Relaxed structures from a DFT study of the intrinsic stacking fault on (111) in a random zinc-blende GaAs0.25Sb0.75 alloy

They can include metastable forms and reference structures, such as a clean host or a free molecule. Learned potentials proposed many of the starting structures, and made any amorphous part.

The alloy (18 As, 72 Ga and 54 Sb atoms), relaxed in r2SCAN:
144
Lattice="12.7658 -7.3703 0 0 14.7406 0 0 -2.4568 20.8807" pbc="T T T"
Ga 12.762 4.943 0.3
Ga 10.778 -6.233 0.41
Ga 8.506 -2.466 0.446
Ga 1.987 1.177 0.359
Ga 8.685 4.835 0.374
Ga 4.255 4.901 0.427
Ga 6.405 8.556 0.394
Ga 4.1 12.213 0.384
Ga 6.34 1.185 0.461
Ga 10.674 1.343 0.497
Ga 2.105 8.734 0.521
Ga 12.759 -2.392 0.586
Sb 4.203 -2.491 3.037
As 10.709 1.207 3.003
Sb 2.083 1.269 2.995
Sb 4.211 4.943 3.046
Sb 8.606 4.892 3.03
Sb 12.736 4.895 2.974
As 2.055 8.585 3.009
Sb 6.33 8.594 3.017
Sb 10.696 -6.121 3.061
Sb 8.548 -2.422 3.086
As 12.753 -2.359 3.07
Sb 6.419 1.213 3.09
Ga 12.763 2.37 3.787
Ga 2.022 6.209 3.826
Ga 8.501 -4.922 3.899
Ga 2.074 -1.213 3.901
Ga 10.733 -1.147 3.901
Ga 8.678 2.383 3.853
Ga 4.242 2.466 3.916
Ga 0.022 2.649 3.904
Ga 6.417 6.114 3.882
Ga 4.085 9.738 3.863
Ga 6.36 -1.263 4.02
Ga 10.684 6.172 4.078
As 10.62 -1.199 6.413
Sb 12.732 2.449 6.437
Sb 8.536 -4.897 6.532
Sb 2.104 -1.227 6.531
As 6.409 -1.239 6.508
Sb 8.558 2.427 6.481
Sb 2.068 6.119 6.494
Sb 6.447 6.144 6.519
Sb 4.252 9.818 6.493
Sb 12.758 -4.881 6.552
Sb 4.238 2.412 6.555
As 10.667 6.171 6.583
Ga 6.379 -3.581 7.323
Ga 10.644 -3.516 7.3
Ga 8.534 -0.108 7.254
Ga 12.622 -0.04 7.312
Ga 10.651 3.803 7.331
Ga 4.352 -0.097 7.378
Ga 6.392 3.66 7.357
Ga 4.246 7.338 7.383
Ga 2.11 11.029 7.374
Ga 12.691 -7.386 7.472
Ga 8.633 7.34 7.46
Ga 2.128 3.663 7.559
Sb 10.685 -3.705 9.942
Sb 8.533 -0.021 9.907
Sb 0.002 7.326 9.941
As 8.583 7.36 9.949
As 12.753 -7.316 9.976
Sb 6.385 -3.696 9.971
Sb 4.203 0 10.029
Sb 6.354 3.721 9.993
Sb 10.658 3.769 9.967
Sb 4.265 7.301 10.017
Sb 2.109 11.102 10.008
As 2.11 3.644 10.067
Ga 10.655 -6.241 10.746
Ga 8.546 -2.473 10.847
Ga 6.397 1.228 10.819
Ga 10.662 1.251 10.839
Ga 8.503 5.037 10.808
Ga 6.517 8.51 10.761
Ga 2.114 8.609 10.843
Ga 0.005 12.469 10.836
Ga 1.999 1.281 10.911
Ga 0.099 4.852 10.862
Ga 4.257 -2.471 10.997
Ga 4.127 4.809 10.963
Sb 10.699 -6.155 13.423
Sb 6.359 8.576 13.422
As 4.216 -2.434 13.488
Sb 8.469 -2.444 13.475
As 2.116 1.239 13.475
Sb 6.316 1.217 13.454
Sb 10.663 1.236 13.499
As 4.186 4.834 13.48
Sb 0.072 4.91 13.525
Sb 8.474 4.941 13.459
Sb 2.134 8.58 13.492
Sb 0.061 12.364 13.493
Ga 4.123 -0.05 14.24
Ga 10.641 -3.685 14.317
Ga 6.245 -3.635 14.283
Ga 6.254 3.729 14.276
Ga 4.238 7.2 14.278
Ga 2.228 11.087 14.33
Ga 8.492 0.035 14.367
Ga 0.114 0.092 14.448
Ga 2.212 3.591 14.398
Ga 10.661 3.726 14.364
Ga 8.535 7.412 14.353
Ga 0.019 7.382 14.533
Sb 6.362 -3.688 16.934
Sb 4.16 0.026 16.912
As 2.098 3.671 16.921
Sb 6.319 3.684 16.933
Sb 4.185 7.307 16.945
Sb 10.718 -3.686 16.958
As 0.041 0.049 16.97
Sb 8.568 0.003 17.004
Sb 10.702 3.671 17.019
Sb 8.574 7.38 16.984
Sb 2.082 11.041 16.995
As 0.031 7.349 17.052
Ga 10.79 -6.173 17.831
Ga 8.539 -2.488 17.839
Ga 4.225 -2.449 17.831
Ga 6.361 1.204 17.81
Ga 2.004 1.332 17.785
Ga 4.108 4.818 17.812
Ga 8.501 4.883 17.81
Ga 0.121 4.964 17.773
Ga 6.36 8.561 17.812
Ga 10.774 1.152 17.949
Ga 2.033 8.538 17.933
Ga 0.017 12.448 17.886
Sb 4.183 -2.485 20.443
Sb 2.068 1.24 20.436
Sb 6.426 1.21 20.45
As 10.732 1.217 20.446
Sb 4.193 4.934 20.446
Sb 8.579 4.872 20.429
Sb 6.333 8.592 20.437
As 0.003 12.254 20.381
Sb 10.696 -6.171 20.482
Sb 8.539 -2.428 20.473
Sb 0.027 4.973 20.453
As 2.049 8.6 20.451

The alloy (18 As, 72 Ga and 54 Sb atoms), relaxed in r2SCAN:
144
Lattice="12.7658 -7.3703 0 0 14.7406 0 2.1276 1.2284 20.8794" pbc="T T T"
Ga 12.753 4.94 0.319
Ga 8.514 -2.47 0.439
Ga 1.991 1.172 0.364
Ga 8.694 4.832 0.379
Ga 4.25 4.901 0.41
Ga 6.404 8.546 0.386
Ga 10.78 8.512 0.427
Ga 4.1 12.214 0.38
Ga 6.328 1.171 0.452
Ga 10.678 1.35 0.502
Ga 2.104 8.73 0.521
Ga 12.753 -2.391 0.579
As 10.709 1.207 3.008
Sb 2.082 1.264 2.998
Sb 4.206 4.938 3.034
Sb 8.608 4.887 3.035
Sb 12.729 4.89 2.989
As 2.053 8.58 3.009
Sb 6.327 8.583 3.01
Sb 4.2 12.245 3.033
Sb 8.552 -2.426 3.083
As 12.749 -2.362 3.067
Sb 6.413 1.201 3.083
Sb 10.694 8.621 3.074
Ga 12.763 2.364 3.795
Ga 2.02 6.206 3.822
Ga 12.79 -4.721 3.909
Ga 10.734 -1.146 3.907
Ga 8.671 2.378 3.853
Ga 4.244 2.463 3.911
Ga 6.413 6.106 3.877
Ga 4.087 9.733 3.856
Ga 8.493 9.816 3.897
Ga 2.073 13.524 3.902
Ga 6.36 -1.272 4.016
Ga 10.681 6.174 4.087
As 10.628 -1.188 6.421
Sb 12.735 2.451 6.443
As 6.412 -1.243 6.503
Sb 4.245 2.411 6.55
Sb 8.557 2.43 6.484
Sb 2.071 6.124 6.49
Sb 6.448 6.143 6.515
Sb 4.259 9.819 6.486
Sb 8.533 9.849 6.53
Sb 2.106 13.519 6.531
Sb 12.764 -4.875 6.558
As 10.666 6.182 6.588
Ga 10.642 -3.512 7.29
Ga 8.53 -0.109 7.253
Ga 12.634 -0.035 7.336
Ga 10.653 3.812 7.323
Ga 6.378 11.16 7.333
Ga 4.359 -0.1 7.373
Ga 6.391 3.661 7.364
Ga 4.248 7.339 7.38
Ga 2.118 11.031 7.36
Ga 8.626 7.346 7.461
Ga 12.693 7.357 7.481
Ga 2.141 3.668 7.551
Sb 10.675 -3.708 9.927
Sb 8.519 -0.027 9.904
As 8.571 7.364 9.95
Sb 4.207 -0.011 10.024
Sb 12.782 -0.039 9.97
Sb 6.346 3.722 10.003
Sb 10.659 3.778 9.954
Sb 4.266 7.3 10.016
As 12.754 7.42 9.987
Sb 6.375 11.041 9.987
Sb 2.12 11.098 9.992
As 2.126 3.647 10.054
Ga 10.645 8.499 10.739
Ga 12.866 -2.544 10.832
Ga 6.387 1.228 10.83
Ga 10.645 1.258 10.803
Ga 8.499 5.04 10.798
Ga 12.789 5.079 10.831
Ga 6.506 8.507 10.783
Ga 8.539 -2.478 10.853
Ga 2.016 1.286 10.889
Ga 2.144 8.626 10.87
Ga 4.126 4.824 10.989
Ga 4.245 12.267 11.018
As 2.147 1.252 13.443
Sb 10.634 1.259 13.448
Sb 8.468 4.947 13.445
Sb 10.687 8.589 13.41
Sb 12.846 -2.5 13.482
Sb 8.456 -2.449 13.484
Sb 6.297 1.222 13.469
As 4.185 4.861 13.52
Sb 12.854 4.98 13.49
Sb 2.176 8.619 13.526
Sb 6.346 8.582 13.453
As 4.196 12.305 13.519
Ga 10.639 -3.683 14.314
Ga 4.115 -0.06 14.275
Ga 8.482 0.038 14.345
Ga 12.778 0.001 14.333
Ga 6.255 3.74 14.285
Ga 10.664 3.747 14.333
Ga 12.905 7.474 14.337
Ga 6.223 11.115 14.313
Ga 2.223 3.582 14.416
Ga 4.244 7.216 14.398
Ga 8.528 7.411 14.354
Ga 2.233 11.111 14.48
Sb 6.303 3.735 16.94
As 4.202 7.343 16.918
Sb 10.691 -3.691 16.957
Sb 4.164 -0.031 16.964
Sb 8.513 0.002 16.976
Sb 12.845 -0.007 16.97
As 2.171 3.678 16.953
Sb 10.708 3.693 16.981
Sb 8.472 7.368 16.985
Sb 12.846 7.371 17
As 2.177 11.044 17.019
Sb 6.28 11.03 16.969
Ga 8.491 -2.499 17.817
Ga 12.919 -2.514 17.8
Ga 6.329 1.229 17.781
Ga 8.513 4.885 17.838
Ga 4.116 5.001 17.78
Ga 6.224 8.509 17.777
Ga 10.653 8.571 17.827
Ga 2.245 8.659 17.764
Ga 10.683 1.212 17.859
Ga 2.141 1.376 17.927
Ga 12.915 4.845 17.92
Ga 4.14 12.235 17.968
Sb 8.465 -2.47 20.441
As 2.13 1.194 20.409
Sb 6.299 1.192 20.408
Sb 4.185 4.92 20.431
As 12.864 4.903 20.43
Sb 6.316 8.621 20.422
Sb 10.72 8.556 20.441
Sb 2.151 8.663 20.447
Sb 12.826 -2.493 20.461
Sb 10.674 1.264 20.486
Sb 8.563 4.89 20.468
As 4.168 12.289 20.474

The alloy (18 As, 72 Ga and 54 Sb atoms), relaxed in r2SCAN:
144
Lattice="12.7658 -7.3703 0 0 14.7406 0 -2.1276 1.2284 20.8806" pbc="T T T"
Ga -0.011 12.305 0.305
Ga 8.511 -2.455 0.448
Ga 1.993 1.174 0.36
Ga 8.692 4.84 0.383
Ga 4.251 4.909 0.414
Ga 10.773 8.507 0.41
Ga 6.407 8.557 0.392
Ga 4.099 12.212 0.395
Ga 6.34 1.177 0.479
Ga 10.662 1.345 0.498
Ga 2.114 8.733 0.512
Ga -0.008 4.97 0.566
As 10.708 1.205 3.003
Sb 2.088 1.266 2.995
Sb 4.209 4.944 3.037
Sb 8.611 4.889 3.037
As 2.062 8.583 3.004
Sb 6.331 8.59 3.014
Sb 4.204 12.248 3.047
Sb -0.032 12.26 2.978
Sb 10.696 -6.123 3.06
Sb 8.554 -2.422 3.087
Sb 6.42 1.205 3.103
As -0.012 5.006 3.057
Ga 2.02 6.209 3.823
Ga 0 9.735 3.785
Ga 10.737 -1.147 3.899
Ga 8.678 2.379 3.855
Ga 4.244 2.47 3.918
Ga 0.024 2.648 3.9
Ga 6.416 6.112 3.878
Ga 4.088 9.737 3.867
Ga 8.499 9.817 3.894
Ga 2.071 13.527 3.903
Ga 6.365 -1.269 4.028
Ga 10.685 6.173 4.081
As 10.621 -1.19 6.412
Sb -0.035 9.821 6.436
Sb 8.532 -4.896 6.527
As 6.414 -1.239 6.513
Sb 8.555 2.426 6.481
Sb -0.01 2.493 6.549
Sb 2.062 6.129 6.495
Sb 6.445 6.149 6.515
Sb 4.251 9.827 6.497
Sb 2.098 13.522 6.533
Sb 4.236 2.422 6.558
As 10.663 6.178 6.583
Ga 6.382 -3.579 7.333
Ga 10.639 -3.512 7.281
Ga 8.537 -0.108 7.269
Ga 10.647 3.806 7.315
Ga -0.149 7.336 7.33
Ga 4.357 -0.094 7.365
Ga 6.397 3.665 7.354
Ga 4.245 7.345 7.379
Ga 2.106 11.036 7.374
Ga 8.629 7.342 7.463
Ga -0.084 14.728 7.481
Ga 2.122 3.674 7.559
Sb 10.678 -3.704 9.918
Sb 8.541 -0.026 9.929
Sb 10.654 3.768 9.948
Sb 4.212 -0.006 10.009
As -0.028 0.05 9.987
Sb 6.372 3.722 9.988
Sb -0.008 7.329 9.963
Sb 4.269 7.306 10.01
As 8.584 7.357 9.956
Sb 6.397 11.043 9.983
Sb 2.107 11.102 10.008
As 2.105 3.651 10.064
Ga 6.397 1.229 10.813
Ga 8.52 5.036 10.825
Ga 6.523 8.507 10.772
Ga 10.64 8.519 10.754
Ga 2.118 8.607 10.843
Ga -0.01 12.452 10.833
Ga 8.561 -2.481 10.875
Ga 2.006 1.272 10.867
Ga 10.656 1.274 10.864
Ga 0.073 4.841 10.863
Ga 4.143 4.81 10.934
Ga 4.262 12.267 10.986
Sb 10.676 -6.127 13.437
As 2.132 1.224 13.407
Sb 6.318 1.223 13.448
As 4.216 4.833 13.44
Sb 6.378 8.568 13.435
Sb 8.49 -2.463 13.512
As 4.224 -2.438 13.476
Sb 10.647 1.274 13.53
Sb 0.041 4.884 13.526
Sb 8.499 4.935 13.487
Sb 2.145 8.581 13.49
Sb 0.032 12.343 13.49
Ga 4.132 -0.054 14.219
Ga 0.113 0.097 14.332
Ga 2.231 3.58 14.275
Ga 6.276 3.733 14.283
Ga 4.254 7.188 14.26
Ga 2.222 11.104 14.306
Ga 6.248 11.1 14.29
Ga 8.483 0.028 14.357
Ga 8.547 7.396 14.396
Ga 10.637 -3.697 14.478
Ga 10.655 3.743 14.522
Ga 0.006 7.373 14.472
Sb 6.405 -3.687 16.94
Sb 4.228 -0.018 16.891
Sb 2.086 3.696 16.934
Sb 6.428 3.695 16.947
Sb 4.21 7.316 16.92
As 10.654 -3.664 16.989
Sb 8.583 0.008 16.987
As 10.67 3.681 17.046
As -0.058 7.377 16.965
Sb 8.577 7.357 17.039
Sb 2.065 11.032 16.961
Sb -0.043 14.75 16.997
Ga 8.629 -2.502 17.812
Ga 2.113 1.224 17.839
Ga 6.389 1.21 17.813
Ga 10.743 1.303 17.802
Ga -0.12 5 17.751
Ga 1.998 8.511 17.767
Ga 6.363 8.562 17.799
Ga 4.237 12.259 17.839
Ga 10.653 -5.987 17.918
Ga 8.634 4.833 17.934
Ga 4.259 4.871 17.866
Ga -0.098 12.245 17.936
Sb 2.062 1.194 20.449
Sb -0.057 4.918 20.413
As 8.597 4.898 20.438
Sb 2.075 8.625 20.415
Sb 6.448 8.559 20.421
As 10.641 8.563 20.402
Sb 8.555 -2.49 20.468
Sb 6.402 1.265 20.456
Sb 10.658 1.296 20.471
Sb 4.307 4.891 20.488
As -0.08 12.29 20.454
Sb 4.211 12.285 20.456

The alloy (18 As, 72 Ga and 54 Sb atoms), relaxed in r2SCAN:
144
Lattice="12.7658 -7.3703 0 0 14.7406 0 2.1276 1.2284 20.8796" pbc="T T T"
Ga 12.735 4.92 0.327
Ga 8.525 -2.456 0.429
Ga 1.973 1.154 0.36
Ga 6.331 1.179 0.434
Ga 8.693 4.844 0.376
Ga 4.252 4.911 0.425
Ga 10.782 8.514 0.441
Ga 6.439 8.564 0.4
Ga 4.114 12.223 0.408
Ga 10.66 1.34 0.538
Ga 2.097 8.714 0.495
Ga 12.739 -2.405 0.595
As 10.704 1.206 3.033
Sb 2.078 1.254 2.997
Sb 4.209 4.947 3.045
Sb 8.605 4.898 3.035
Sb 12.725 4.88 2.997
As 2.047 8.572 2.993
Sb 6.346 8.594 3.021
Sb 8.558 -2.417 3.076
As 12.744 -2.369 3.08
Sb 6.419 1.206 3.068
Sb 10.698 8.625 3.083
Sb 4.21 12.253 3.052
Ga 12.765 2.357 3.805
Ga 2.015 6.204 3.827
Ga 4.084 9.729 3.842
Ga 12.793 -4.727 3.919
Ga 10.731 -1.149 3.922
Ga 8.665 2.386 3.855
Ga 4.243 2.462 3.897
Ga 6.414 6.115 3.891
Ga 8.504 9.829 3.907
Ga 2.068 13.517 3.91
Ga 6.37 -1.261 4.02
Ga 10.679 6.174 4.089
As 10.62 -1.196 6.434
As 6.414 -1.234 6.505
Sb 4.238 2.412 6.538
Sb 8.546 2.43 6.484
Sb 12.733 2.441 6.454
Sb 2.064 6.12 6.496
Sb 6.443 6.146 6.529
Sb 4.25 9.819 6.476
Sb 8.535 9.851 6.538
Sb 2.099 13.509 6.539
Sb 12.758 -4.884 6.566
As 10.661 6.176 6.59
Ga 10.644 -3.516 7.308
Ga 8.532 -0.104 7.27
Ga 12.626 -0.045 7.343
Ga 10.646 3.804 7.319
Ga 6.374 11.164 7.316
Ga 4.354 -0.094 7.364
Ga 6.383 3.661 7.367
Ga 4.24 7.345 7.383
Ga 2.114 11.023 7.379
Ga 8.629 7.347 7.469
Ga 12.688 7.348 7.486
Ga 2.135 3.663 7.552
Sb 10.684 -3.71 9.947
Sb 8.531 -0.015 9.926
Sb 12.774 -0.053 9.976
Sb 4.208 0.006 10.013
Sb 6.343 3.726 10.005
Sb 10.651 3.771 9.951
Sb 4.263 7.319 10.017
As 8.583 7.37 9.959
As 12.752 7.407 9.991
Sb 2.124 11.094 10.014
Sb 6.385 11.055 9.965
As 2.124 3.64 10.055
Ga 6.387 1.233 10.832
Ga 10.662 1.266 10.833
Ga 8.497 5.041 10.796
Ga 12.774 5.063 10.829
Ga 6.515 8.527 10.759
Ga 10.66 8.499 10.763
Ga 12.874 -2.553 10.857
Ga 8.546 -2.474 10.851
Ga 2.004 1.273 10.886
Ga 2.12 8.611 10.876
Ga 4.119 4.838 10.96
Ga 4.266 12.289 10.984
As 2.125 1.228 13.423
Sb 8.464 4.94 13.428
Sb 6.356 8.597 13.404
Sb 10.706 8.582 13.429
Sb 8.468 -2.464 13.466
Sb 12.849 -2.52 13.5
Sb 6.295 1.22 13.456
Sb 10.653 1.248 13.471
As 4.179 4.875 13.462
Sb 12.82 4.952 13.474
Sb 2.146 8.595 13.52
As 4.218 12.332 13.46
Ga 4.107 2.508 14.236
Ga 6.244 -1.286 14.304
Ga 10.66 -1.254 14.311
Ga 8.465 2.451 14.301
Ga 6.221 6.078 14.259
Ga 8.534 9.783 14.305
Ga 4.253 9.992 14.277
Ga 2.229 13.606 14.292
Ga 12.9 -5.012 14.416
Ga 2.23 6.097 14.423
Ga 10.638 6.127 14.356
Ga 12.785 2.48 14.469
As 12.844 -4.91 16.941
Sb 10.737 -1.227 16.95
Sb 4.147 2.506 16.914
Sb 8.55 2.465 16.938
As 2.101 6.145 16.928
Sb 6.305 6.14 16.917
Sb 4.204 9.849 16.945
Sb 8.575 9.82 16.942
Sb 6.338 -1.252 16.96
As 12.801 2.437 16.98
Sb 10.697 6.122 16.993
Sb 2.119 13.513 16.993
Ga 12.905 -2.531 17.745
Ga 8.549 -2.427 17.802
Ga 6.344 1.262 17.764
Ga 10.772 1.284 17.794
Ga 8.483 4.945 17.824
Ga 4.101 5.004 17.813
Ga 2.033 8.519 17.758
Ga 6.378 8.618 17.799
Ga 10.812 8.661 17.768
Ga 2.025 1.258 17.907
Ga 12.798 4.758 17.911
Ga 4.23 12.278 18.015
Sb 8.474 -2.453 20.442
Sb 12.825 -2.5 20.436
Sb 6.295 1.195 20.405
As 12.841 4.875 20.439
Sb 6.354 8.639 20.446
Sb 10.745 8.571 20.411
As 2.102 15.904 20.41
Sb 10.681 1.276 20.451
Sb 4.184 4.914 20.464
Sb 8.557 4.906 20.467
Sb 2.108 8.637 20.454
As 4.181 12.294 20.514

The alloy (18 As, 72 Ga and 54 Sb atoms), relaxed in r2SCAN:
144
Lattice="12.7658 -7.3703 0 0 14.7406 0 -2.1276 1.2284 20.8822" pbc="T T T"
Ga 0.004 12.291 0.305
Ga 2.005 1.158 0.398
Ga 6.317 1.183 0.442
Ga 4.256 4.905 0.431
Ga 8.663 4.851 0.406
Ga 6.411 8.546 0.395
Ga 10.789 8.504 0.394
Ga 4.105 12.209 0.397
Ga 8.495 -2.445 0.47
Ga 10.648 1.352 0.512
Ga 2.129 8.718 0.521
Ga 0.013 4.962 0.551
Sb 10.702 -6.123 3.049
As 10.703 1.206 3.016
Sb 2.088 1.256 3.023
Sb 4.21 4.95 3.049
As 2.064 8.576 3.009
Sb 6.332 8.589 3.018
Sb -0.027 12.25 2.982
Sb 4.204 12.253 3.048
Sb 8.547 -2.413 3.103
Sb 6.411 1.21 3.074
Sb 8.592 4.896 3.054
As -0.003 4.999 3.051
Ga 2.02 6.205 3.831
Ga 0.003 9.728 3.793
Ga 10.744 -1.152 3.902
Ga 8.665 2.379 3.854
Ga 4.248 2.471 3.916
Ga 0.024 2.646 3.907
Ga 6.409 6.118 3.905
Ga 4.089 9.738 3.863
Ga 8.505 9.817 3.889
Ga 2.072 13.515 3.92
Ga 6.358 -1.256 4.029
Ga 10.686 6.173 4.071
As 10.63 -1.199 6.419
Sb -0.028 9.811 6.445
Sb 8.541 -4.895 6.524
As 6.412 -1.232 6.513
Sb 8.549 2.427 6.482
Sb 2.068 6.124 6.5
Sb 6.444 6.15 6.538
Sb 4.254 9.824 6.492
Sb 2.105 13.509 6.548
Sb 4.244 2.418 6.553
Sb -0.004 2.487 6.557
As 10.668 6.176 6.575
Ga 6.383 -3.578 7.317
Ga 10.646 -3.519 7.3
Ga 8.539 -0.108 7.261
Ga 10.649 3.804 7.304
Ga -0.141 7.327 7.34
Ga 4.355 -0.09 7.377
Ga 6.39 3.665 7.373
Ga 4.241 7.35 7.394
Ga 2.112 11.024 7.392
Ga 8.635 7.346 7.461
Ga -0.077 14.72 7.482
Ga 2.134 3.666 7.553
Sb 10.681 -3.715 9.941
Sb 8.529 -0.021 9.918
Sb 10.642 3.768 9.935
As -0.02 0.038 9.989
Sb 4.202 0.011 10.023
Sb 6.341 3.732 10.01
Sb -0.005 7.318 9.974
Sb 4.257 7.325 10.027
As 8.58 7.366 9.952
Sb 6.384 11.05 9.964
Sb 2.112 11.098 10.028
As 2.118 3.645 10.056
Ga 8.546 -2.481 10.844
Ga 6.393 1.236 10.823
Ga 10.651 1.269 10.833
Ga 8.501 5.041 10.797
Ga 6.52 8.523 10.765
Ga 10.653 8.493 10.759
Ga -0.015 12.435 10.829
Ga 1.995 1.281 10.89
Ga 0.101 4.82 10.858
Ga 2.107 8.61 10.879
Ga 4.268 -2.452 10.984
Ga 4.116 4.843 10.962
Sb 10.696 -6.169 13.429
As 2.113 1.239 13.423
Sb 6.312 1.231 13.444
Sb 8.477 4.943 13.434
Sb 6.375 8.587 13.411
Sb 8.474 -2.47 13.458
As 4.229 -2.408 13.457
Sb 10.644 1.256 13.474
Sb 0.079 4.854 13.503
As 4.185 4.879 13.463
Sb 2.137 8.591 13.521
Sb 0.025 12.325 13.473
Ga 2.214 -1.142 14.241
Ga 4.118 2.507 14.213
Ga 4.261 9.976 14.247
Ga 6.264 -1.271 14.286
Ga 10.654 -1.245 14.305
Ga 8.467 2.467 14.33
Ga 6.238 6.064 14.27
Ga 8.546 9.788 14.326
Ga 0.102 2.361 14.417
Ga 2.231 6.09 14.433
Ga 10.624 6.138 14.412
Ga 0.011 9.855 14.471
Sb 6.378 -1.228 16.938
Sb 10.725 -1.217 16.942
As 0.023 2.458 16.942
Sb 4.169 2.501 16.881
As 2.103 6.129 16.94
Sb 6.337 6.119 16.934
Sb 4.214 9.821 16.901
Sb 2.089 13.506 16.915
Sb 8.592 -4.912 16.97
Sb 8.551 2.48 16.98
As 0.017 9.81 16.984
Sb 10.669 6.125 17.07
Ga 0.11 4.84 17.732
Ga 2.022 8.521 17.724
Ga 8.559 -2.42 17.844
Ga 2.015 1.263 17.77
Ga 6.352 1.269 17.803
Ga 10.763 1.278 17.825
Ga 4.125 4.986 17.803
Ga 6.395 8.607 17.777
Ga 4.234 12.291 17.833
Ga 10.787 -6.088 17.904
Ga 0.027 12.132 17.923
Ga 8.48 4.924 17.979
Sb 2.041 1.184 20.409
Sb -0.019 4.882 20.414
As 10.672 8.545 20.408
Sb 2.083 8.613 20.398
Sb 6.461 8.56 20.416
Sb 8.542 -2.471 20.498
Sb 6.394 1.273 20.458
Sb 10.654 1.3 20.494
Sb 4.291 4.903 20.451
As 8.568 4.919 20.481
As -0.053 12.261 20.457
Sb 4.211 12.275 20.464

The alloy (18 As, 72 Ga and 54 Sb atoms), relaxed in r2SCAN:
144
Lattice="12.7658 -7.3703 0 0 14.7406 0 0 -2.4568 20.8818" pbc="T T T"
Ga 12.763 4.909 0.336
Ga 10.788 -6.237 0.381
Ga 1.979 1.146 0.365
Ga 8.68 4.846 0.39
Ga 4.251 4.907 0.416
Ga 6.413 8.567 0.417
Ga 4.097 12.195 0.381
Ga 8.508 -2.455 0.451
Ga 6.329 1.186 0.454
Ga 10.674 1.346 0.49
Ga 2.102 8.725 0.515
Ga 12.762 -2.399 0.619
Sb 10.702 -6.122 3.042
Sb 4.202 -2.497 3.036
As 10.712 1.207 3.003
Sb 2.079 1.252 3.001
Sb 4.211 4.948 3.039
Sb 8.601 4.894 3.043
Sb 12.739 4.876 3.001
As 2.051 8.581 3.007
Sb 6.335 8.597 3.033
Sb 8.552 -2.419 3.09
As 12.755 -2.367 3.095
Sb 6.416 1.212 3.081
Ga 8.674 2.38 3.85
Ga 12.764 2.356 3.807
Ga 2.025 6.211 3.832
Ga 8.511 -4.921 3.898
Ga 2.076 -1.224 3.916
Ga 10.734 -1.143 3.911
Ga 4.24 2.467 3.904
Ga 0.023 2.638 3.915
Ga 6.412 6.117 3.894
Ga 4.081 9.736 3.863
Ga 6.36 -1.262 4.016
Ga 10.685 6.176 4.073
As 10.622 -1.19 6.424
Sb 8.542 -4.892 6.531
Sb 2.106 -1.228 6.545
As 6.412 -1.23 6.504
Sb 4.238 2.417 6.544
Sb 8.55 2.431 6.479
Sb 12.733 2.445 6.454
Sb 2.07 6.129 6.499
Sb 6.442 6.152 6.531
Sb 4.252 9.825 6.492
Sb 12.759 -4.885 6.562
As 10.665 6.18 6.579
Ga 6.382 -3.573 7.315
Ga 10.647 -3.513 7.3
Ga 8.535 -0.103 7.266
Ga 12.625 -0.042 7.338
Ga 10.646 3.807 7.312
Ga 4.358 -0.091 7.373
Ga 6.386 3.665 7.363
Ga 4.242 7.351 7.395
Ga 2.113 11.026 7.387
Ga 12.689 -7.394 7.488
Ga 2.132 3.668 7.549
Ga 8.632 7.345 7.465
Sb 10.687 -3.714 9.939
Sb 8.532 -0.021 9.924
Sb 10.644 3.765 9.942
As 12.75 -7.343 9.995
Sb 6.39 -3.689 9.963
Sb 4.208 0.002 10.021
Sb 6.338 3.727 10.003
Sb 0.001 7.312 9.97
Sb 4.259 7.32 10.028
As 8.58 7.359 9.956
Sb 2.121 11.091 10.022
As 2.118 3.641 10.052
Ga 10.656 -6.246 10.751
Ga 8.554 -2.48 10.847
Ga 6.392 1.236 10.823
Ga 10.662 1.266 10.834
Ga 8.495 5.032 10.803
Ga 12.762 5.049 10.833
Ga 6.519 8.526 10.758
Ga 2.001 1.276 10.882
Ga 0.105 4.82 10.861
Ga 2.107 8.607 10.879
Ga 4.27 -2.46 10.99
Ga 4.112 4.838 10.963
Sb 10.698 -6.154 13.413
As 2.122 1.24 13.412
Sb 6.309 1.231 13.444
Sb 8.469 4.932 13.438
Sb 6.364 8.597 13.402
Sb 8.481 -2.463 13.462
As 4.223 -2.416 13.465
Sb 10.66 1.251 13.478
Sb 0.082 4.866 13.507
As 4.172 4.881 13.466
Sb 2.13 8.592 13.525
Sb 0.041 12.3 13.479
Ga 2.214 -1.132 14.243
Ga 4.119 2.51 14.225
Ga 6.223 6.075 14.247
Ga 8.537 -4.952 14.314
Ga 6.261 -1.275 14.276
Ga 10.66 -1.242 14.33
Ga 8.48 2.442 14.327
Ga 4.245 9.967 14.267
Ga 0.117 2.37 14.394
Ga 10.639 6.141 14.352
Ga 2.227 6.105 14.453
Ga 0.015 9.833 14.527
Sb 2.092 -1.213 16.916
Sb 6.375 -1.229 16.922
As 0.046 2.476 16.912
Sb 4.163 2.502 16.899
Sb 6.303 6.14 16.9
Sb 4.194 9.812 16.931
Sb 8.583 -4.915 16.955
Sb 10.735 -1.218 16.975
Sb 8.567 2.454 16.973
Sb 10.691 6.145 16.989
As 2.095 6.15 16.97
As 0.021 9.782 17.06
Ga 10.812 -6.067 17.816
Ga 4.23 -2.448 17.818
Ga 8.553 -2.425 17.824
Ga 2.001 1.279 17.807
Ga 6.351 1.264 17.797
Ga 0.127 4.833 17.759
Ga 4.109 4.995 17.804
Ga 8.485 4.951 17.797
Ga 6.389 8.613 17.79
Ga 10.756 1.257 17.937
Ga 2.033 8.512 17.88
Ga 0.024 12.141 17.882
Sb 4.177 -2.502 20.442
Sb 6.427 1.217 20.45
Sb 8.574 4.883 20.43
As 2.045 8.583 20.433
Sb 6.343 8.595 20.434
As 0.007 12.186 20.394
Sb 10.703 -6.15 20.481
Sb 8.536 -2.413 20.472
Sb 2.059 1.218 20.463
As 10.722 1.232 20.454
Sb 0.023 4.946 20.455
Sb 4.205 4.957 20.45
